Relaxed structures from a DFT study of randomly placed Si vacancies in Mo3Si (Pm-3n); 3.1 per 100 lattice sites, or 12% of the Si sites

They can include metastable forms, forms that only their symmetry keeps from distorting, and reference structures, such as a clean host or a free molecule. Many lattices were held, and may come from another functional. Learned potentials proposed many of the starting structures, and made any amorphous part.

A periodic cell (144 Mo and 42 Si atoms), relaxed in PBEsol with the lattice free:
186
Lattice="0.002 -9.6726 -9.6632 -0.0012 -9.6726 9.6632 -14.4734 0.0005 0.0024" pbc="T T T"
Mo -10.837 -9.676 -7.277
Mo -8.459 -9.672 -7.284
Mo -3.62 -9.675 -7.251
Mo -1.204 -9.675 -7.255
Mo -13.255 -9.673 -7.247
Mo -6.041 -9.672 -7.247
Mo -9.651 -12.096 -6.071
Mo -9.65 -7.249 -6.068
Mo -14.468 -12.091 -6.045
Mo -4.823 -12.088 -6.035
Mo -4.823 -7.256 -6.031
Mo 0.003 -7.254 -6.04
Si -9.648 -9.672 -4.855
Mo -12.056 -13.302 -4.831
Mo -7.239 -13.301 -4.834
Mo -2.411 -13.316 -4.832
Mo -12.057 -10.879 -4.831
Mo -7.239 -10.879 -4.834
Mo -2.411 -10.886 -4.835
Si -14.47 -9.672 -4.83
Si -4.826 -9.673 -4.813
Mo -12.057 -8.459 -4.829
Mo -7.237 -8.466 -4.83
Mo -2.413 -8.466 -4.831
Mo -12.057 -6.029 -4.835
Mo -7.239 -6.044 -4.831
Mo -2.412 -6.043 -4.83
Si -14.468 -4.831 -4.825
Si -9.653 -4.833 -4.825
Si -4.825 -4.834 -4.826
Mo -9.649 -12.089 -3.625
Mo -4.822 -12.091 -3.607
Mo 0.001 -12.091 -3.625
Mo -9.649 -7.255 -3.622
Mo -4.823 -7.252 -3.603
Mo 0.002 -7.253 -3.617
Si -7.245 -16.928 -2.409
Mo -13.249 -14.511 -2.414
Mo -10.838 -14.507 -2.382
Mo -8.464 -14.503 -2.384
Mo -6.046 -14.511 -2.415
Mo -3.622 -14.509 -2.413
Mo -1.2 -14.506 -2.412
Si -12.054 -12.091 -2.411
Si -7.239 -12.09 -2.412
Si -2.417 -12.089 -2.412
Mo -13.269 -9.67 -2.407
Mo -10.85 -9.67 -2.412
Mo -8.432 -9.672 -2.414
Mo -6.013 -9.672 -2.376
Mo -3.63 -9.67 -2.384
Mo -1.219 -9.671 -2.414
Si -7.238 -7.253 -2.41
Si -2.414 -7.253 -2.388
Si -12.054 -7.23 -2.414
Mo -13.235 -4.807 -2.412
Mo -10.851 -4.805 -2.381
Mo -8.471 -4.841 -2.386
Mo -6.047 -4.833 -2.412
Mo -3.617 -4.835 -2.407
Mo -1.187 -4.84 -2.41
Si -7.271 -2.419 -2.406
Si -2.391 -2.422 -2.415
Mo -9.649 -16.924 -1.167
Mo -4.822 -16.928 -1.214
Mo 0 -16.929 -1.214
Mo -9.651 -12.116 -1.193
Mo -4.827 -12.056 -1.189
Mo 0.002 -12.088 -1.205
Mo -14.469 -7.253 -1.191
Mo -4.826 -7.283 -1.179
Mo -9.648 -7.227 -1.193
Mo -14.442 -2.419 -1.216
Mo -9.686 -2.42 -1.179
Mo -4.824 -2.42 -1.21
Mo -12.03 -18.153 0.003
Mo -7.268 -18.141 -0.001
Mo -2.411 -18.139 0
Mo -12.029 -15.718 -0.002
Mo -7.264 -15.709 0.001
Mo -2.416 -15.707 0.001
Si -14.449 -14.51 0.002
Si -4.851 -14.488 -0.002
Mo -12.027 -13.314 0.003
Mo -7.275 -13.301 0.002
Mo -2.411 -13.284 0.004
Mo -12.06 -10.887 0.002
Mo -7.208 -10.876 0.003
Mo -2.439 -10.854 0
Si -9.628 -9.671 0.006
Si -0.021 -9.665 0.006
Mo -12.059 -8.451 -0.001
Mo -7.206 -8.467 0.002
Mo -2.446 -8.463 0.036
Mo -2.409 -6.069 0.033
Mo -12.027 -6.024 0.006
Mo -7.276 -6.043 0.003
Si -4.847 -4.863 0.004
Si -14.445 -4.834 0.002
Mo -12.022 -3.62 -0.026
Mo -7.263 -3.635 0
Mo -2.415 -3.648 0
Mo -12.019 -1.215 -0.028
Mo -7.269 -1.205 0
Mo -2.412 -1.216 0.001
Si -14.438 -0.007 -0.004
Mo -14.471 -16.929 1.207
Mo -9.648 -16.924 1.165
Mo -4.825 -16.927 1.208
Mo -14.47 -12.088 1.217
Mo -9.654 -12.116 1.203
Mo -4.828 -12.058 1.195
Mo -4.792 -7.288 1.209
Mo -0.028 -7.25 1.222
Mo -9.649 -7.224 1.197
Mo -14.472 -2.42 1.197
Mo -9.645 -2.422 1.158
Mo -4.826 -2.419 1.209
Si -12.048 -16.929 2.409
Si -7.248 -16.925 2.412
Si -2.412 -16.925 2.414
Mo -13.253 -14.51 2.417
Mo -10.839 -14.503 2.387
Mo -8.462 -14.501 2.387
Mo -6.043 -14.51 2.416
Mo -3.622 -14.506 2.413
Mo -1.204 -14.504 2.414
Si -12.055 -12.087 2.435
Si -7.243 -12.087 2.414
Si -2.416 -12.066 2.413
Mo -13.283 -9.673 2.413
Mo -10.854 -9.667 2.415
Mo -8.43 -9.669 2.421
Mo -6.003 -9.674 2.387
Mo -3.619 -9.638 2.384
Mo -1.234 -9.644 2.419
Si -12.076 -7.253 2.418
Si -7.217 -7.256 2.412
Mo -3.609 -4.868 2.412
Mo -1.219 -4.872 2.41
Mo -13.268 -4.833 2.419
Mo -10.845 -4.843 2.388
Mo -8.456 -4.846 2.384
Mo -6.032 -4.833 2.415
Si -12.048 -2.42 2.385
Si -7.248 -2.422 2.41
Si -2.41 -2.44 2.415
Mo -9.648 -12.087 3.637
Mo -4.827 -12.092 3.61
Mo -0.002 -12.091 3.638
Mo -9.649 -7.256 3.622
Mo -4.798 -7.253 3.596
Mo -0.031 -7.255 3.606
Mo -7.242 -13.302 4.837
Mo -2.413 -13.293 4.83
Mo -7.241 -10.881 4.838
Mo -2.415 -10.867 4.835
Si -14.472 -9.672 4.834
Si -4.823 -9.671 4.813
Mo -12.059 -8.477 4.831
Mo -7.239 -8.463 4.832
Mo -2.413 -8.45 4.803
Mo -12.059 -6.05 4.837
Mo -2.414 -6.061 4.799
Mo -7.24 -6.043 4.832
Si -9.649 -4.839 4.83
Si -4.824 -4.839 4.829
Si -0.002 -4.841 4.828
Mo -12.058 -13.286 4.865
Mo -12.059 -10.897 4.867
Si -9.655 -9.673 4.859
Mo -4.827 -12.088 6.038
Mo -14.471 -7.254 6.029
Mo -4.826 -7.259 6.022
Mo -14.439 -12.089 6.061
Mo -9.675 -12.093 6.08
Mo -9.65 -7.252 6.069
Mo -13.239 -9.7 7.247
Mo -6.047 -9.675 7.245
Si -2.414 -7.255 7.231
Mo -10.85 -9.706 7.282
Mo -8.471 -9.672 7.278
Mo -3.62 -9.677 7.252
Mo -1.193 -9.672 7.252
Si -12.053 -7.279 7.256
Si -4.853 -9.674 9.661

A periodic cell (144 Mo and 42 Si atoms), relaxed in PBEsol with the lattice free:
186
Lattice="4.8329 -9.6673 4.834 14.4983 4.8311 -0.0046 -0.0037 4.8286 14.4955" pbc="T T T"
Mo 9.669 2.414 1.19
Mo 14.501 2.438 1.174
Si 2.414 -2.418 2.407
Si 7.247 -2.427 2.409
Mo 1.187 0.002 2.383
Mo 3.612 -0.006 2.414
Mo 6.033 -0.002 2.41
Mo 8.454 -0.005 2.412
Mo 10.878 0.002 2.41
Mo 13.301 0 2.404
Mo 15.722 -0.003 2.407
Si 7.252 2.432 2.411
Si 12.09 2.422 2.387
Mo 13.298 4.833 2.379
Mo 4.832 -2.42 3.616
Mo 9.666 -2.418 3.641
Mo 14.506 -2.415 3.629
Mo 4.831 2.419 3.62
Mo 9.668 2.418 3.611
Mo 14.498 2.417 3.603
Mo 7.217 -8.482 4.832
Mo 7.252 -6.064 4.831
Mo 12.083 -6.034 4.83
Si 4.832 -4.859 4.813
Si 9.666 -4.832 4.831
Si 14.524 -4.836 4.828
Mo 16.944 -3.656 4.829
Mo 2.418 -3.638 4.829
Mo 7.244 -3.636 4.835
Mo 2.415 -1.207 4.833
Mo 7.248 -1.214 4.832
Mo 16.917 -1.231 4.824
Si 4.834 -0.002 4.832
Si 9.668 -0.003 4.831
Si 14.499 -0.001 4.827
Mo 2.409 1.21 4.838
Mo 7.248 1.211 4.829
Mo 12.084 1.191 4.826
Mo 7.247 3.637 4.829
Mo 12.086 3.616 4.828
Si 14.495 4.832 4.829
Mo 12.087 -3.613 4.862
Mo 12.085 -1.228 4.858
Mo 4.835 -7.283 6.024
Mo 9.666 -7.257 6.035
Mo 4.833 -2.423 6.045
Mo 4.827 2.41 6.045
Mo 9.67 2.414 6.034
Mo 14.497 2.414 6.041
Mo 9.693 -2.421 6.061
Mo 14.468 -2.423 6.054
Mo 6.043 -4.834 7.248
Mo 10.892 -4.803 7.244
Mo 13.281 -4.805 7.244
Mo 15.707 -4.835 7.244
Si 2.412 -2.422 7.25
Si 16.898 -2.42 7.238
Mo 10.887 -0.03 7.245
Mo 13.274 -0.035 7.246
Mo 15.691 -0.002 7.244
Si 7.245 2.413 7.249
Si 12.085 2.399 7.249
Mo 8.455 4.832 7.248
Mo 10.883 4.836 7.243
Si 7.246 -7.255 7.251
Mo 3.622 -4.838 7.251
Mo 8.47 -4.837 7.251
Si 7.264 -2.422 7.269
Mo 1.188 0.002 7.289
Mo 3.61 -0.006 7.252
Mo 6.035 -0.006 7.254
Mo 8.464 -0.008 7.251
Si 2.406 2.432 7.259
Mo 13.302 4.83 7.277
Mo 14.465 -2.417 8.441
Mo 4.827 -7.251 8.45
Mo 4.83 -2.417 8.472
Mo 9.696 -2.418 8.453
Mo 4.825 2.411 8.463
Mo 9.663 2.418 8.45
Mo 14.497 2.449 8.465
Mo 14.495 7.223 8.481
Mo 12.079 -3.608 9.634
Mo 12.082 -1.218 9.633
Mo 7.244 -6.03 9.668
Si 4.831 -4.837 9.672
Si 9.662 -4.831 9.666
Si 14.494 -4.836 9.66
Mo 7.245 -3.609 9.7
Mo 16.911 -3.63 9.664
Mo 2.386 -1.193 9.668
Mo 7.245 -1.225 9.695
Mo 16.911 -1.209 9.661
Si 4.809 -0.006 9.694
Si 9.667 -0.008 9.664
Si 14.493 0.015 9.662
Mo 2.382 1.199 9.668
Mo 7.242 1.19 9.666
Mo 12.078 1.21 9.663
Mo 16.912 1.218 9.665
Mo 2.407 3.627 9.672
Mo 7.248 3.616 9.665
Mo 12.107 3.641 9.659
Si 9.687 4.833 9.662
Mo 12.115 6.036 9.694
Mo 4.827 -7.253 10.891
Mo 4.856 -2.422 10.901
Mo 9.629 -2.42 10.876
Mo 14.498 -2.419 10.863
Mo 4.826 2.41 10.888
Mo 9.664 2.41 10.871
Mo 14.498 2.444 10.857
Mo 14.461 7.207 10.877
Mo 15.695 4.825 12.045
Mo 13.297 4.86 12.044
Mo 6.049 -4.802 12.092
Mo 8.437 -4.806 12.084
Mo 10.86 -4.833 12.083
Si 12.06 -2.421 12.055
Si 16.915 -2.417 12.104
Mo 3.629 -0.001 12.115
Mo 6.03 -0.036 12.112
Mo 8.425 -0.035 12.078
Mo 10.852 -0.001 12.08
Mo 13.277 -0.005 12.079
Mo 15.703 -0.001 12.075
Mo 18.134 -0.007 12.086
Si 2.383 2.409 12.081
Si 7.242 2.389 12.08
Si 12.082 2.438 12.072
Si 16.936 2.419 12.084
Mo 3.609 4.826 12.081
Mo 6.041 4.828 12.079
Mo 8.471 4.825 12.074
Mo 10.9 4.859 12.076
Mo 4.866 -2.388 13.295
Mo 9.631 -2.419 13.267
Mo 14.493 -2.42 13.29
Mo 4.826 2.383 13.302
Mo 9.663 2.413 13.291
Mo 14.495 2.417 13.274
Mo 9.698 7.247 13.265
Mo 14.468 7.282 13.274
Si 4.828 -4.836 14.526
Si 9.652 -4.838 14.497
Mo 7.239 -3.608 14.471
Mo 12.077 -3.629 14.498
Mo 7.21 -1.214 14.457
Mo 12.08 -1.213 14.489
Mo 16.916 -1.233 14.52
Si 9.642 -0.009 14.491
Si 14.505 -0.008 14.495
Mo 2.447 1.198 14.492
Mo 7.22 1.179 14.495
Mo 12.082 1.214 14.493
Mo 16.915 1.2 14.488
Mo 2.38 3.623 14.491
Mo 7.247 3.604 14.492
Mo 12.089 3.64 14.492
Mo 16.937 3.631 14.492
Si 4.809 4.806 14.49
Si 9.666 4.829 14.489
Si 14.519 4.854 14.462
Mo 7.244 6.033 14.492
Mo 12.082 6.057 14.461
Mo 12.116 8.45 14.455
Mo 4.826 -2.393 15.69
Mo 9.664 -2.423 15.688
Mo 14.53 -2.424 15.712
Mo 4.827 2.375 15.689
Mo 9.669 2.406 15.713
Mo 14.5 2.413 15.696
Mo 6.012 -4.835 16.937
Si 7.235 -2.426 16.887
Si 12.096 -2.422 16.916
Mo 3.642 -0.011 16.874
Mo 6.023 -0.009 16.882
Mo 8.446 -0.015 16.91
Mo 10.876 -0.006 16.907
Mo 13.304 -0.008 16.91
Mo 15.73 -0.032 16.908
Mo 18.124 -0.042 16.939
Si 12.086 2.41 16.924
Si 16.921 2.388 16.903
Mo 4.831 -2.458 18.118
Mo 9.656 -2.424 18.111

A periodic cell (144 Mo and 42 Si atoms), relaxed in PBEsol with the lattice free:
186
Lattice="0.0008 -9.664 -9.6681 0.0022 -9.6658 9.6699 -14.4919 -4.8303 -0.0006" pbc="T T T"
Mo -4.83 -12.079 -8.456
Mo -9.668 -12.045 -8.47
Mo -13.284 -14.493 -7.253
Mo -8.452 -14.491 -7.251
Si -7.249 -12.074 -7.252
Si -2.415 -12.081 -7.252
Mo -6.053 -9.661 -7.252
Mo -3.629 -9.659 -7.254
Mo -1.209 -9.662 -7.252
Mo -10.869 -14.497 -7.25
Si -12.081 -12.073 -7.231
Mo -9.661 -12.079 -6.043
Mo -4.828 -12.082 -6.036
Mo 0.002 -12.08 -6.046
Mo -0.001 -7.246 -6.012
Si -9.667 -9.663 -4.852
Mo -12.079 -18.131 -4.826
Mo -12.077 -15.699 -4.836
Mo -7.244 -15.704 -4.831
Si -14.489 -14.487 -4.825
Si -9.667 -14.495 -4.826
Si -4.827 -14.495 -4.811
Mo -12.074 -13.27 -4.803
Mo -7.246 -13.288 -4.829
Mo -2.41 -13.288 -4.828
Mo -12.076 -10.88 -4.806
Mo -7.248 -10.872 -4.831
Mo -2.414 -10.861 -4.833
Si -4.828 -9.661 -4.832
Mo -7.248 -8.454 -4.835
Mo -2.416 -8.437 -4.799
Mo -2.414 -6.05 -4.803
Mo -9.663 -16.914 -3.609
Mo -4.828 -16.913 -3.613
Mo -14.489 -12.077 -3.581
Mo -9.698 -12.076 -3.611
Mo -4.829 -12.08 -3.607
Mo 0.003 -12.08 -3.624
Mo -9.664 -7.247 -3.629
Mo -4.796 -7.246 -3.613
Mo -13.276 -19.326 -2.416
Mo -10.855 -19.33 -2.378
Mo -8.466 -19.329 -2.386
Si -12.075 -16.889 -2.41
Si -7.244 -16.911 -2.408
Si -2.41 -16.913 -2.416
Mo -13.274 -14.458 -2.416
Mo -10.883 -14.464 -2.415
Mo -8.454 -14.495 -2.414
Mo -6.026 -14.496 -2.38
Mo -3.635 -14.492 -2.383
Mo -1.214 -14.497 -2.415
Si -7.268 -12.082 -2.413
Si -2.408 -12.06 -2.411
Mo -13.274 -9.694 -2.421
Mo -10.886 -9.697 -2.426
Mo -8.462 -9.661 -2.416
Mo -6.03 -9.669 -2.415
Mo -3.605 -9.633 -2.414
Mo -1.213 -9.628 -2.413
Si -12.082 -7.269 -2.423
Si -7.227 -7.25 -2.42
Mo -3.604 -4.865 -2.419
Mo -1.214 -4.872 -2.418
Mo -6.024 -4.833 -2.42
Mo -14.485 -21.74 -1.219
Mo -14.489 -16.904 -1.203
Mo -9.662 -16.94 -1.193
Mo -4.825 -16.879 -1.191
Mo -9.694 -12.08 -1.216
Mo -4.829 -12.114 -1.194
Mo -9.663 -7.25 -1.212
Mo -0.002 -7.252 -1.24
Mo -4.796 -7.249 -1.225
Mo 0.001 -2.424 -1.224
Mo -12.078 -22.942 0.001
Mo -12.044 -20.52 0
Mo -7.271 -20.518 0
Si -14.486 -19.324 0.002
Si -4.847 -19.307 0.001
Mo -12.042 -18.123 0
Mo -7.276 -18.123 0.002
Mo -2.41 -18.111 0.001
Mo -12.079 -15.684 0
Mo -7.213 -15.702 0.002
Mo -2.442 -15.689 0.001
Si -14.484 -14.479 0.019
Si -9.65 -14.508 0.003
Mo -7.22 -13.307 0.002
Mo -2.444 -13.302 -0.001
Mo -12.069 -13.248 0.001
Mo -12.072 -10.921 0
Mo -7.245 -10.888 0.002
Mo -2.408 -10.874 0.003
Si -14.485 -9.677 -0.005
Si -9.668 -9.672 -0.001
Si -4.824 -9.683 0.001
Mo -12.076 -8.485 -0.002
Mo -7.243 -8.457 0
Mo -2.415 -8.445 -0.03
Mo -2.416 -6.06 -0.032
Mo -12.074 -6.047 -0.003
Mo -7.248 -6.038 -0.001
Si -9.664 -4.813 -0.003
Si -4.826 -4.836 -0.001
Mo -7.247 -3.608 0
Mo -2.412 -3.634 -0.001
Mo -2.418 -1.206 -0.004
Mo -14.487 -16.91 1.221
Mo -9.664 -16.94 1.193
Mo -4.825 -16.878 1.201
Mo 0.004 -16.914 1.214
Mo -14.457 -12.078 1.205
Mo -9.697 -12.082 1.217
Mo -4.829 -12.116 1.194
Mo -9.663 -7.251 1.213
Mo -4.828 -7.251 1.2
Mo 0.001 -2.416 1.205
Mo -13.274 -19.324 2.417
Mo -10.856 -19.328 2.381
Mo -8.471 -19.326 2.387
Si -12.077 -16.885 2.413
Si -7.245 -16.909 2.412
Si -2.411 -16.908 2.437
Mo -10.887 -14.469 2.416
Mo -8.458 -14.495 2.42
Mo -6.029 -14.495 2.387
Mo -3.637 -14.495 2.386
Mo -1.212 -14.498 2.418
Si -7.266 -12.085 2.416
Si -2.407 -12.08 2.417
Mo -13.266 -9.691 2.418
Mo -10.885 -9.705 2.423
Mo -8.464 -9.666 2.419
Mo -6.036 -9.668 2.418
Mo -3.605 -9.663 2.417
Mo -1.179 -9.665 2.442
Si -12.076 -7.271 2.416
Si -7.244 -7.253 2.422
Si -2.382 -7.253 2.397
Mo -6.034 -4.837 2.42
Mo -3.616 -4.835 2.42
Mo -1.194 -4.837 2.417
Mo -13.278 -14.459 2.452
Mo -14.487 -16.878 3.642
Mo -9.663 -16.909 3.612
Mo -4.83 -16.912 3.626
Mo -14.457 -12.114 3.615
Mo -9.695 -12.079 3.615
Mo -4.827 -12.08 3.61
Mo -9.663 -7.251 3.631
Mo -4.823 -7.249 3.624
Si -14.488 -19.315 4.838
Mo -12.076 -18.114 4.827
Mo -12.103 -15.684 4.836
Mo -7.245 -15.703 4.835
Si -9.686 -14.493 4.83
Si -4.822 -14.5 4.816
Mo -12.108 -13.287 4.801
Mo -7.245 -13.289 4.833
Mo -2.411 -13.288 4.833
Mo -12.074 -10.896 4.808
Mo -7.245 -10.872 4.834
Mo -2.376 -10.861 4.836
Si -14.487 -9.688 4.832
Si -4.806 -9.668 4.835
Mo -7.243 -8.458 4.839
Mo -2.382 -8.47 4.833
Mo -2.414 -6.052 4.833
Si -9.667 -9.667 4.854
Mo -9.659 -12.084 6.044
Mo -4.825 -12.085 6.038
Mo 0.002 -12.051 6.03
Mo -0.001 -7.279 6.016
Mo -13.297 -14.496 7.217
Si -12.077 -12.081 7.227
Si -2.41 -12.102 7.248
Mo -1.19 -9.666 7.219
Mo -10.878 -14.499 7.253
Mo -8.45 -14.496 7.25
Si -7.247 -12.079 7.253
Mo -6.042 -9.664 7.254
Mo -3.612 -9.666 7.253
Mo -4.826 -12.082 8.459
Mo -9.666 -12.047 8.473
Si -14.487 -14.501 9.648
